Relaxed structures from a DFT study of these cases:
- RuO4 adsorbed on β-Si3N4(0001) with 6.0 Si-H and 6.0 NH per nm²
- the reaction Si-H* + RuO4 → Si-(RuO4·H)* on β-Si3N4(0001) with 6.0 Si-H and 6.0 NH per nm²
- the reaction RuO4 → RuO4(H)* (in which the surface's Si-H bond parts, with what it took from the surface in brackets) on β-Si3N4(0001) with 6.0 Si-H and 6.0 NH per nm²
- the reaction N-H* + RuO4 → N-RuO3(OH)* on β-Si3N4(0001) with 6.0 Si-H and 6.0 NH per nm²

They can include metastable forms and reference structures, such as a clean host or a free molecule. Learned potentials proposed many of the starting structures, and made any amorphous part.

A slab (H36N60O4RuSi45), relaxed in r2SCAN+rVV10 with the first 60 atoms held:
146
Lattice="13.1581 0 0 -6.5791 11.3953 0 0 0 25" pbc="T T F"
H 10.907 0.976 6
H 6.859 1.361 6
H 1.971 1.461 6
H 4.328 4.775 6
H 0.28 5.159 6
H 8.55 5.26 6
H -2.251 8.573 6
H 6.859 8.958 6
H 1.971 9.058 6
H 4.546 1.866 6.36
H -0.657 2.727 6.36
H 9.268 3.005 6.359
H -2.033 5.664 6.36
H 5.922 6.525 6.36
H 2.69 6.803 6.359
H 4.546 9.463 6.36
H -0.657 10.323 6.36
H -3.89 10.602 6.359
N 8.772 0 7.197
Si 10.487 0.212 7.197
Si 7.731 1.378 7.197
Si 1.52 2.207 7.197
N -0.203 2.392 7.197
N 4.609 2.426 7.197
N 8.752 2.779 7.197
N 2.193 3.798 7.197
Si 3.908 4.011 7.197
Si 1.152 5.177 7.197
Si 8.099 6.006 7.197
N -1.97 6.225 7.197
N 6.376 6.19 7.197
N 2.173 6.577 7.197
N -4.386 7.597 7.197
Si -2.672 7.809 7.197
Si 7.731 8.975 7.197
Si 1.52 9.804 7.197
N -0.203 9.989 7.197
N 4.609 10.023 7.197
N -4.406 10.375 7.197
N 4.386 0 8.649
N 10.985 1.02 8.649
N 1.97 1.372 8.649
N 6.782 1.406 8.649
Si 5.059 1.591 8.649
Si -1.152 2.42 8.649
Si 9.251 3.586 8.649
N -2.193 3.798 8.649
N 4.406 4.818 8.649
N 0.203 5.205 8.649
N 8.549 5.171 8.649
Si -1.52 5.39 8.649
Si 5.427 6.218 8.649
Si 2.672 7.384 8.649
N 4.386 7.597 8.649
N -2.173 8.617 8.649
N 1.97 8.969 8.649
N 6.782 9.003 8.649
Si 5.059 9.188 8.649
Si -1.152 10.017 8.649
Si -3.908 11.183 8.649
N 8.772 0 10.111
Si 10.488 0.201 10.094
Si 7.74 1.386 10.094
Si 1.509 2.211 10.095
N -0.218 2.393 10.104
N 4.616 2.413 10.104
N 8.76 2.792 10.104
N 2.193 3.798 10.11
Si 3.909 4 10.095
Si 1.16 5.184 10.095
Si 8.089 6.01 10.095
N -1.963 6.212 10.104
N 6.361 6.19 10.104
N 2.181 6.589 10.104
N -4.386 7.597 10.109
Si -2.67 7.799 10.095
Si 7.739 8.982 10.095
Si 1.509 9.809 10.094
N -0.219 9.989 10.104
N 4.616 10.01 10.104
N -4.399 10.388 10.104
N 10.96 1.024 11.532
N 1.982 1.391 11.534
N 6.791 1.383 11.531
N 4.383 4.82 11.534
N 0.213 5.185 11.534
N 8.563 5.19 11.533
N -2.197 8.619 11.533
N 1.985 8.989 11.532
N 6.792 8.982 11.533
Si 5.076 1.589 11.569
Si -1.162 2.406 11.569
Si 9.243 3.602 11.569
Si -1.503 5.39 11.569
Si 5.418 6.203 11.569
Si 2.665 7.4 11.569
Si 5.077 9.186 11.57
Si -1.162 10.002 11.57
Si -3.916 11.198 11.569
N 4.385 0 11.68
N -2.193 3.8 11.68
N 4.387 7.596 11.68
N 8.696 2.744 12.95
Si 10.479 0.253 13.007
Si 7.7 1.352 13.007
Si 1.56 2.197 13.009
N -0.146 2.363 12.953
N 4.606 2.491 12.953
Si 3.896 4.051 13.009
Si 1.122 5.147 13.009
Si 8.141 5.995 13.009
N 6.435 6.161 12.952
N -1.974 6.291 12.952
N 2.119 6.542 12.953
Si -2.683 7.851 13.009
Si 7.7 8.945 13.009
Si 1.558 9.791 13.007
N -0.145 9.958 12.95
N 4.607 10.09 12.95
N -4.461 10.339 12.953
N 8.772 0 13.165
N 2.193 3.798 13.156
N -4.386 7.597 13.157
H 4.568 1.939 13.8
H -0.604 2.673 13.8
H 9.169 2.986 13.811
H -2.013 5.739 13.8
H 5.977 6.471 13.8
H 2.615 6.786 13.8
H 4.581 9.559 13.811
H -0.591 10.248 13.811
H -3.962 10.579 13.799
H 10.948 1.045 14.166
H 2.005 1.396 14.171
H 6.779 1.362 14.166
H 4.367 4.837 14.171
H 0.206 5.162 14.171
H 8.586 5.193 14.17
H -2.211 8.638 14.17
H 2.011 8.989 14.166
H 6.783 8.96 14.17
O 8.94 1.596 15.918
O 3.487 10.462 15.926
O 0.734 10.75 15.927
Ru 8.773 0.008 16.473
O 8.775 0.013 18.157

A slab (H36N60O4RuSi45), relaxed in r2SCAN+rVV10 with the first 60 atoms held:
146
Lattice="13.1581 0 0 -6.5791 11.3953 0 0 0 25" pbc="T T F"
H 10.907 0.976 6
H 6.859 1.361 6
H 1.971 1.461 6
H 4.328 4.775 6
H 0.28 5.159 6
H 8.55 5.26 6
H -2.251 8.573 6
H 6.859 8.958 6
H 1.971 9.058 6
H 4.546 1.866 6.36
H -0.657 2.727 6.36
H 9.268 3.005 6.359
H -2.033 5.664 6.36
H 5.922 6.525 6.36
H 2.69 6.803 6.359
H 4.546 9.463 6.36
H -0.657 10.323 6.36
H -3.89 10.602 6.359
N 8.772 0 7.197
Si 10.487 0.212 7.197
Si 7.731 1.378 7.197
Si 1.52 2.207 7.197
N -0.203 2.392 7.197
N 4.609 2.426 7.197
N 8.752 2.779 7.197
N 2.193 3.798 7.197
Si 3.908 4.011 7.197
Si 1.152 5.177 7.197
Si 8.099 6.006 7.197
N -1.97 6.225 7.197
N 6.376 6.19 7.197
N 2.173 6.577 7.197
N -4.386 7.597 7.197
Si -2.672 7.809 7.197
Si 7.731 8.975 7.197
Si 1.52 9.804 7.197
N -0.203 9.989 7.197
N 4.609 10.023 7.197
N -4.406 10.375 7.197
N 4.386 0 8.649
N 10.985 1.02 8.649
N 1.97 1.372 8.649
N 6.782 1.406 8.649
Si 5.059 1.591 8.649
Si -1.152 2.42 8.649
Si 9.251 3.586 8.649
N -2.193 3.798 8.649
N 4.406 4.818 8.649
N 0.203 5.205 8.649
N 8.549 5.171 8.649
Si -1.52 5.39 8.649
Si 5.427 6.218 8.649
Si 2.672 7.384 8.649
N 4.386 7.597 8.649
N -2.173 8.617 8.649
N 1.97 8.969 8.649
N 6.782 9.003 8.649
Si 5.059 9.188 8.649
Si -1.152 10.017 8.649
Si -3.908 11.183 8.649
N 8.771 0 10.109
Si 10.487 0.199 10.094
Si 7.74 1.385 10.094
Si 1.508 2.21 10.092
N -0.218 2.392 10.104
N 4.616 2.415 10.106
N 8.76 2.791 10.103
N 2.195 3.798 10.122
Si 3.911 4.002 10.098
Si 1.16 5.185 10.093
Si 8.092 6.009 10.094
N -1.96 6.213 10.103
N 6.361 6.186 10.104
N 2.18 6.588 10.101
N -4.386 7.598 10.108
Si -2.67 7.799 10.094
Si 7.738 8.981 10.095
Si 1.509 9.808 10.094
N -0.218 9.992 10.102
N 4.616 10.01 10.103
N -4.399 10.388 10.102
N 10.959 1.019 11.532
N 1.984 1.388 11.53
N 6.792 1.387 11.533
N 0.21 5.178 11.531
N 8.585 5.195 11.527
N -2.192 8.619 11.531
N 1.978 8.986 11.533
N 6.791 8.979 11.533
Si 5.079 1.585 11.566
Si -1.168 2.401 11.565
Si 9.242 3.602 11.567
N 4.379 4.821 11.553
Si -1.508 5.387 11.568
Si 5.424 6.212 11.571
Si 2.661 7.401 11.565
Si 5.075 9.185 11.569
Si -1.158 10.001 11.568
Si -3.915 11.191 11.568
N -2.193 3.796 11.68
N 4.38 7.595 11.669
N -2.193 11.394 11.68
N 6.454 6.185 12.932
N 2.117 6.536 12.948
Si 10.474 0.249 13.009
Si 7.701 1.348 13.01
Si 1.542 2.171 13.001
N -0.155 2.355 12.95
N 4.597 2.483 12.955
N 8.694 2.744 12.951
Si 3.885 4.03 12.998
Si 1.109 5.156 13.004
Si 8.149 6 13
N -1.965 6.291 12.953
Si -2.675 7.853 13.007
Si 7.698 8.937 13.012
Si 1.561 9.792 13.011
N -0.145 9.962 12.952
N 4.603 10.084 12.952
N -4.464 10.337 12.95
N -4.374 7.599 13.149
N 8.771 -0.001 13.154
N 2.18 3.786 13.189
H 4.56 1.928 13.8
H -0.616 2.641 13.804
H 9.178 2.997 13.803
H -2.009 5.741 13.801
H 5.938 6.155 13.802
H 2.651 6.746 13.783
H 4.575 9.534 13.801
H -0.603 10.268 13.801
H -3.962 10.57 13.797
H 10.946 1.036 14.169
H 1.993 1.388 14.171
H 6.782 1.365 14.169
H 0.206 5.156 14.175
H 8.569 5.194 14.168
H -2.204 8.639 14.168
H 2.006 8.988 14.169
H 6.791 8.961 14.177
O 4.409 4.908 14.302
H 2.428 3.71 15.059
O 2.709 3.708 16.007
Ru 4.288 4.682 16.18
O 5.515 3.641 16.643
O 3.889 6.165 16.852

A slab (H36N60O4RuSi45), relaxed in r2SCAN+rVV10 with the first 60 atoms held:
146
Lattice="13.1581 0 0 -6.5791 11.3953 0 0 0 25" pbc="T T F"
H 10.907 0.976 6
H 6.859 1.361 6
H 1.971 1.461 6
H 4.328 4.775 6
H 0.28 5.159 6
H 8.55 5.26 6
H -2.251 8.573 6
H 6.859 8.958 6
H 1.971 9.058 6
H 4.546 1.866 6.36
H -0.657 2.727 6.36
H 9.268 3.005 6.359
H -2.033 5.664 6.36
H 5.922 6.525 6.36
H 2.69 6.803 6.359
H 4.546 9.463 6.36
H -0.657 10.323 6.36
H -3.89 10.602 6.359
N 8.772 0 7.197
Si 10.487 0.212 7.197
Si 7.731 1.378 7.197
Si 1.52 2.207 7.197
N -0.203 2.392 7.197
N 4.609 2.426 7.197
N 8.752 2.779 7.197
N 2.193 3.798 7.197
Si 3.908 4.011 7.197
Si 1.152 5.177 7.197
Si 8.099 6.006 7.197
N -1.97 6.225 7.197
N 6.376 6.19 7.197
N 2.173 6.577 7.197
N -4.386 7.597 7.197
Si -2.672 7.809 7.197
Si 7.731 8.975 7.197
Si 1.52 9.804 7.197
N -0.203 9.989 7.197
N 4.609 10.023 7.197
N -4.406 10.375 7.197
N 4.386 0 8.649
N 10.985 1.02 8.649
N 1.97 1.372 8.649
N 6.782 1.406 8.649
Si 5.059 1.591 8.649
Si -1.152 2.42 8.649
Si 9.251 3.586 8.649
N -2.193 3.798 8.649
N 4.406 4.818 8.649
N 0.203 5.205 8.649
N 8.549 5.171 8.649
Si -1.52 5.39 8.649
Si 5.427 6.218 8.649
Si 2.672 7.384 8.649
N 4.386 7.597 8.649
N -2.173 8.617 8.649
N 1.97 8.969 8.649
N 6.782 9.003 8.649
Si 5.059 9.188 8.649
Si -1.152 10.017 8.649
Si -3.908 11.183 8.649
N 8.772 0 10.108
Si 10.488 0.202 10.095
Si 7.739 1.384 10.095
Si 1.511 2.212 10.095
N -0.218 2.393 10.104
N 4.616 2.414 10.103
N 8.76 2.791 10.104
N 2.192 3.799 10.108
Si 3.908 4.001 10.095
Si 1.16 5.183 10.095
Si 8.089 6.01 10.095
N -1.964 6.212 10.104
N 6.361 6.19 10.103
N 2.18 6.589 10.103
N -4.386 7.597 10.108
Si -2.671 7.8 10.095
Si 7.739 8.982 10.095
Si 1.51 9.808 10.095
N -0.218 9.989 10.104
N 4.616 10.011 10.103
N -4.399 10.388 10.103
N 10.962 1.023 11.533
N 1.987 1.393 11.533
N 6.791 1.382 11.533
N 4.377 4.827 11.53
N 0.212 5.183 11.533
N 8.563 5.189 11.533
N -2.2 8.622 11.533
N 1.991 8.989 11.53
N 6.789 8.974 11.53
Si 5.075 1.591 11.572
Si -1.16 2.406 11.571
Si 9.242 3.6 11.571
Si -1.504 5.39 11.571
Si 5.417 6.205 11.569
Si 2.665 7.4 11.569
Si 5.076 9.186 11.569
Si -1.16 10.003 11.572
Si -3.915 11.197 11.572
N 4.386 0 11.679
N -2.193 3.799 11.683
N 4.386 7.597 11.681
N 4.61 2.5 12.946
N -0.141 9.951 12.946
N -4.471 10.34 12.946
Si 10.475 0.254 13.008
Si 7.698 1.343 13.011
Si 1.567 2.197 13.011
N -0.141 2.362 12.952
N 8.695 2.739 12.952
Si 3.898 4.054 13.008
Si 1.122 5.146 13.008
Si 8.14 5.995 13.008
N 6.435 6.157 12.951
N -1.975 6.294 12.952
N 2.115 6.542 12.951
Si -2.686 7.856 13.011
Si 7.698 8.946 13.008
Si 1.561 9.791 13.008
N 4.608 10.091 12.951
N 2.194 3.8 13.153
N 8.77 7.597 13.152
N 2.194 11.394 13.153
H 4.63 1.988 13.821
H -0.6 2.661 13.802
H 9.181 2.989 13.803
H -2 5.749 13.803
H 5.975 6.453 13.802
H 2.603 6.792 13.802
H 4.581 9.544 13.802
H -0.594 10.188 13.821
H -4.042 10.616 13.822
H 10.946 1.04 14.17
H 2.01 1.395 14.174
H 6.782 1.36 14.174
H 4.368 4.841 14.169
H 0.205 5.161 14.169
H 8.586 5.194 14.17
H -2.214 8.64 14.174
H 2.009 8.991 14.169
H 6.781 8.959 14.169
O 4.407 1.59 15.882
O -3.588 10.622 15.877
O -0.832 10.577 15.883
Ru -2.198 11.394 16.461
O -2.203 11.394 18.146

A slab (H36N60O4RuSi45), relaxed in r2SCAN+rVV10 with the first 60 atoms held:
146
Lattice="13.1581 0 0 -6.5791 11.3953 0 0 0 25" pbc="T T F"
H 10.907 0.976 6
H 6.859 1.361 6
H 1.971 1.461 6
H 4.328 4.775 6
H 0.28 5.159 6
H 8.55 5.26 6
H -2.251 8.573 6
H 6.859 8.958 6
H 1.971 9.058 6
H 4.546 1.866 6.36
H -0.657 2.727 6.36
H 9.268 3.005 6.359
H -2.033 5.664 6.36
H 5.922 6.525 6.36
H 2.69 6.803 6.359
H 4.546 9.463 6.36
H -0.657 10.323 6.36
H -3.89 10.602 6.359
N 8.772 0 7.197
Si 10.487 0.212 7.197
Si 7.731 1.378 7.197
Si 1.52 2.207 7.197
N -0.203 2.392 7.197
N 4.609 2.426 7.197
N 8.752 2.779 7.197
N 2.193 3.798 7.197
Si 3.908 4.011 7.197
Si 1.152 5.177 7.197
Si 8.099 6.006 7.197
N -1.97 6.225 7.197
N 6.376 6.19 7.197
N 2.173 6.577 7.197
N -4.386 7.597 7.197
Si -2.672 7.809 7.197
Si 7.731 8.975 7.197
Si 1.52 9.804 7.197
N -0.203 9.989 7.197
N 4.609 10.023 7.197
N -4.406 10.375 7.197
N 4.386 0 8.649
N 10.985 1.02 8.649
N 1.97 1.372 8.649
N 6.782 1.406 8.649
Si 5.059 1.591 8.649
Si -1.152 2.42 8.649
Si 9.251 3.586 8.649
N -2.193 3.798 8.649
N 4.406 4.818 8.649
N 0.203 5.205 8.649
N 8.549 5.171 8.649
Si -1.52 5.39 8.649
Si 5.427 6.218 8.649
Si 2.672 7.384 8.649
N 4.386 7.597 8.649
N -2.173 8.617 8.649
N 1.97 8.969 8.649
N 6.782 9.003 8.649
Si 5.059 9.188 8.649
Si -1.152 10.017 8.649
Si -3.908 11.183 8.649
N 8.771 -0.001 10.109
Si 10.487 0.199 10.094
Si 7.74 1.385 10.094
Si 1.508 2.211 10.093
N -0.218 2.392 10.104
N 4.617 2.415 10.106
N 8.76 2.791 10.103
N 2.194 3.799 10.123
Si 3.911 4.002 10.098
Si 1.159 5.185 10.093
Si 8.092 6.01 10.094
N -1.96 6.213 10.103
N 6.361 6.186 10.103
N 2.18 6.588 10.101
N -4.386 7.598 10.108
Si -2.67 7.799 10.094
Si 7.738 8.982 10.095
Si 1.509 9.808 10.095
N -0.218 9.992 10.102
N 4.616 10.009 10.103
N -4.399 10.388 10.102
N 10.959 1.02 11.532
N 1.984 1.388 11.53
N 6.792 1.387 11.533
N 0.211 5.18 11.532
N 8.583 5.195 11.527
N -2.191 8.619 11.531
N 1.977 8.985 11.533
N 6.791 8.98 11.533
Si 5.08 1.585 11.566
Si -1.168 2.402 11.564
Si 9.242 3.602 11.568
N 4.379 4.821 11.553
Si -1.507 5.387 11.568
Si 5.424 6.212 11.571
Si 2.661 7.4 11.566
Si 5.076 9.185 11.569
Si -1.158 10.001 11.569
Si -3.915 11.191 11.568
N -2.193 3.797 11.679
N 4.381 7.595 11.671
N -2.193 11.394 11.68
N -0.155 2.356 12.95
N 6.455 6.186 12.932
N 2.121 6.534 12.949
Si 10.473 0.25 13.008
Si 7.7 1.348 13.011
Si 1.542 2.171 13.001
N 4.597 2.483 12.955
N 8.694 2.745 12.951
Si 3.885 4.029 12.996
Si 1.111 5.155 13.005
Si 8.15 6.001 13.001
N -1.966 6.291 12.954
Si -2.674 7.853 13.008
Si 7.698 8.937 13.011
Si 1.561 9.791 13.011
N -0.145 9.962 12.953
N 4.603 10.085 12.951
N -4.464 10.338 12.95
N 8.771 -0.001 13.154
N 2.182 3.785 13.19
N -4.374 7.6 13.151
H 4.556 1.926 13.8
H -0.617 2.64 13.804
H 9.17 3.002 13.805
H -2.011 5.74 13.801
H 5.941 6.196 13.803
H 2.67 6.728 13.777
H 4.576 9.536 13.801
H -0.601 10.276 13.799
H -3.962 10.572 13.797
H 10.946 1.037 14.169
H 1.991 1.386 14.17
H 6.781 1.364 14.169
H 0.206 5.155 14.175
H 8.571 5.195 14.169
H -2.202 8.639 14.169
H 2.006 8.988 14.169
H 6.791 8.961 14.176
O 4.408 4.907 14.304
H 2.488 3.659 15.08
O 2.832 3.567 16.001
Ru 4.433 4.507 16.157
O 5.673 3.415 16.426
O 4.11 5.919 16.999

A slab (H36N60O4RuSi45), relaxed in r2SCAN+rVV10 with the first 60 atoms held:
146
Lattice="13.1581 0 0 -6.5791 11.3953 0 0 0 25" pbc="T T F"
H 10.907 0.976 6
H 6.859 1.361 6
H 1.971 1.461 6
H 4.328 4.775 6
H 0.28 5.159 6
H 8.55 5.26 6
H -2.251 8.573 6
H 6.859 8.958 6
H 1.971 9.058 6
H 4.546 1.866 6.36
H -0.657 2.727 6.36
H 9.268 3.005 6.359
H -2.033 5.664 6.36
H 5.922 6.525 6.36
H 2.69 6.803 6.359
H 4.546 9.463 6.36
H -0.657 10.323 6.36
H -3.89 10.602 6.359
N 8.772 0 7.197
Si 10.487 0.212 7.197
Si 7.731 1.378 7.197
Si 1.52 2.207 7.197
N -0.203 2.392 7.197
N 4.609 2.426 7.197
N 8.752 2.779 7.197
N 2.193 3.798 7.197
Si 3.908 4.011 7.197
Si 1.152 5.177 7.197
Si 8.099 6.006 7.197
N -1.97 6.225 7.197
N 6.376 6.19 7.197
N 2.173 6.577 7.197
N -4.386 7.597 7.197
Si -2.672 7.809 7.197
Si 7.731 8.975 7.197
Si 1.52 9.804 7.197
N -0.203 9.989 7.197
N 4.609 10.023 7.197
N -4.406 10.375 7.197
N 4.386 0 8.649
N 10.985 1.02 8.649
N 1.97 1.372 8.649
N 6.782 1.406 8.649
Si 5.059 1.591 8.649
Si -1.152 2.42 8.649
Si 9.251 3.586 8.649
N -2.193 3.798 8.649
N 4.406 4.818 8.649
N 0.203 5.205 8.649
N 8.549 5.171 8.649
Si -1.52 5.39 8.649
Si 5.427 6.218 8.649
Si 2.672 7.384 8.649
N 4.386 7.597 8.649
N -2.173 8.617 8.649
N 1.97 8.969 8.649
N 6.782 9.003 8.649
Si 5.059 9.188 8.649
Si -1.152 10.017 8.649
Si -3.908 11.183 8.649
N 8.771 0 10.109
Si 10.487 0.202 10.094
Si 7.739 1.385 10.095
Si 1.51 2.212 10.094
N -0.218 2.393 10.104
N 4.616 2.414 10.103
N 8.759 2.791 10.103
N 2.193 3.799 10.109
Si 3.909 4 10.095
Si 1.16 5.184 10.095
Si 8.089 6.01 10.095
N -1.963 6.212 10.104
N 6.361 6.19 10.103
N 2.181 6.59 10.104
N -4.386 7.597 10.109
Si -2.67 7.799 10.095
Si 7.739 8.981 10.094
Si 1.51 9.808 10.095
N -0.218 9.989 10.104
N 4.616 10.011 10.104
N -4.399 10.388 10.104
N 10.956 1.027 11.531
N 1.989 1.393 11.531
N 6.792 1.387 11.533
N 4.384 4.82 11.533
N 0.213 5.183 11.534
N 8.561 5.189 11.533
N -2.197 8.62 11.534
N 1.984 8.988 11.534
N 6.791 8.975 11.531
Si 5.076 1.59 11.569
Si -1.162 2.406 11.569
Si 9.243 3.601 11.569
Si -1.503 5.389 11.57
Si 5.418 6.204 11.569
Si 2.664 7.4 11.57
Si 5.076 9.186 11.569
Si -1.161 10.002 11.57
Si -3.915 11.199 11.569
N 4.387 0 11.679
N -2.194 3.799 11.679
N 4.385 7.596 11.679
N -0.143 2.357 12.948
N 4.61 10.093 12.948
N -4.467 10.341 12.948
Si 10.474 0.253 13.006
Si 7.701 1.348 13.008
Si 1.561 2.198 13.006
N 4.605 2.492 12.953
N 8.697 2.743 12.953
Si 3.896 4.052 13.008
Si 1.12 5.146 13.011
Si 8.14 5.995 13.008
N 6.434 6.161 12.953
N -1.974 6.291 12.952
N 2.118 6.54 12.952
Si -2.683 7.852 13.011
Si 7.702 8.944 13.006
Si 1.562 9.792 13.01
N -0.144 9.959 12.952
N 8.772 0 13.153
N 2.193 3.799 13.154
N -4.386 7.597 13.153
H 4.564 1.939 13.799
H -0.602 2.599 13.817
H 9.196 2.984 13.8
H -2.001 5.743 13.802
H 5.977 6.474 13.799
H 2.607 6.79 13.802
H 4.63 9.575 13.817
H -0.605 10.256 13.802
H -4.029 10.618 13.817
H 10.943 1.042 14.168
H 2.011 1.396 14.168
H 6.785 1.362 14.17
H 4.366 4.838 14.171
H 0.206 5.161 14.173
H 8.586 5.195 14.17
H -2.213 8.636 14.173
H 2.006 8.993 14.173
H 6.783 8.956 14.168
O -0.215 1.557 15.922
O 5.326 10.396 15.927
O -5.102 10.773 15.931
Ru 6.581 11.377 16.491
O 6.577 11.381 18.176

A slab (H36N60O4RuSi45), relaxed in r2SCAN+rVV10 with the first 60 atoms held:
146
Lattice="13.1581 0 0 -6.5791 11.3953 0 0 0 25" pbc="T T F"
H 10.907 0.976 6
H 6.859 1.361 6
H 1.971 1.461 6
H 4.328 4.775 6
H 0.28 5.159 6
H 8.55 5.26 6
H -2.251 8.573 6
H 6.859 8.958 6
H 1.971 9.058 6
H 4.546 1.866 6.36
H -0.657 2.727 6.36
H 9.268 3.005 6.359
H -2.033 5.664 6.36
H 5.922 6.525 6.36
H 2.69 6.803 6.359
H 4.546 9.463 6.36
H -0.657 10.323 6.36
H -3.89 10.602 6.359
N 8.772 0 7.197
Si 10.487 0.212 7.197
Si 7.731 1.378 7.197
Si 1.52 2.207 7.197
N -0.203 2.392 7.197
N 4.609 2.426 7.197
N 8.752 2.779 7.197
N 2.193 3.798 7.197
Si 3.908 4.011 7.197
Si 1.152 5.177 7.197
Si 8.099 6.006 7.197
N -1.97 6.225 7.197
N 6.376 6.19 7.197
N 2.173 6.577 7.197
N -4.386 7.597 7.197
Si -2.672 7.809 7.197
Si 7.731 8.975 7.197
Si 1.52 9.804 7.197
N -0.203 9.989 7.197
N 4.609 10.023 7.197
N -4.406 10.375 7.197
N 4.386 0 8.649
N 10.985 1.02 8.649
N 1.97 1.372 8.649
N 6.782 1.406 8.649
Si 5.059 1.591 8.649
Si -1.152 2.42 8.649
Si 9.251 3.586 8.649
N -2.193 3.798 8.649
N 4.406 4.818 8.649
N 0.203 5.205 8.649
N 8.549 5.171 8.649
Si -1.52 5.39 8.649
Si 5.427 6.218 8.649
Si 2.672 7.384 8.649
N 4.386 7.597 8.649
N -2.173 8.617 8.649
N 1.97 8.969 8.649
N 6.782 9.003 8.649
Si 5.059 9.188 8.649
Si -1.152 10.017 8.649
Si -3.908 11.183 8.649
N 8.772 0 10.109
Si 10.488 0.202 10.095
Si 7.739 1.386 10.094
Si 1.509 2.211 10.096
N -0.219 2.392 10.104
N 4.617 2.414 10.102
N 8.76 2.791 10.103
N 2.193 3.798 10.109
Si 3.909 3.999 10.096
Si 1.161 5.183 10.095
Si 8.088 6.01 10.095
N -1.963 6.212 10.103
N 6.36 6.191 10.104
N 2.182 6.59 10.104
N -4.387 7.597 10.109
Si -2.671 7.799 10.095
Si 7.739 8.983 10.096
Si 1.51 9.808 10.096
N -0.217 9.988 10.102
N 4.616 10.01 10.104
N -4.399 10.388 10.103
N 10.96 1.022 11.533
N 1.979 1.389 11.534
N 6.791 1.387 11.531
N 4.386 4.816 11.536
N 0.213 5.184 11.533
N 8.563 5.19 11.533
N -2.197 8.618 11.532
N 1.984 8.989 11.535
N 6.794 8.987 11.536
Si 5.074 1.589 11.569
Si -1.163 2.405 11.569
Si 9.243 3.602 11.569
Si -1.502 5.389 11.569
Si 5.418 6.202 11.571
Si 2.664 7.401 11.571
Si 5.078 9.187 11.572
Si -1.163 10.003 11.566
Si -3.916 11.198 11.57
N 4.385 0 11.666
N -2.193 3.799 11.678
N 4.387 7.596 11.681
N 8.699 2.742 12.95
N -0.148 9.954 12.947
Si 10.471 0.254 13.009
Si 7.699 1.35 13.006
Si 1.558 2.194 13.011
N -0.148 2.364 12.952
N 4.596 2.481 12.954
Si 3.897 4.044 13.012
Si 1.123 5.145 13.008
Si 8.141 5.997 13.009
N 6.436 6.161 12.953
N -1.974 6.289 12.951
N 2.119 6.54 12.952
Si -2.682 7.851 13.009
Si 7.706 8.951 13.012
Si 1.555 9.792 13.016
N 4.603 10.09 12.953
N -4.449 10.339 12.955
N 8.767 0 13.154
N 2.192 3.796 13.155
N -4.385 7.598 13.156
H 4.48 1.892 13.772
H -0.607 2.666 13.801
H 9.181 2.993 13.803
H -2.003 5.742 13.801
H 5.977 6.461 13.803
H 2.609 6.786 13.802
H 4.565 9.54 13.801
H -0.625 10.218 13.8
H -3.921 10.568 13.79
H 10.941 1.04 14.171
H 1.999 1.395 14.173
H 6.781 1.383 14.161
H 4.366 4.836 14.17
H 0.205 5.162 14.169
H 8.587 5.195 14.17
H -2.206 8.632 14.172
H 2.006 8.988 14.17
H 6.787 8.963 14.171
O 4.363 0.036 15.063
O 0.211 10.596 16.06
Ru 5.379 0.055 16.429
O 5.741 1.65 16.837
O -1.975 10.702 17.725
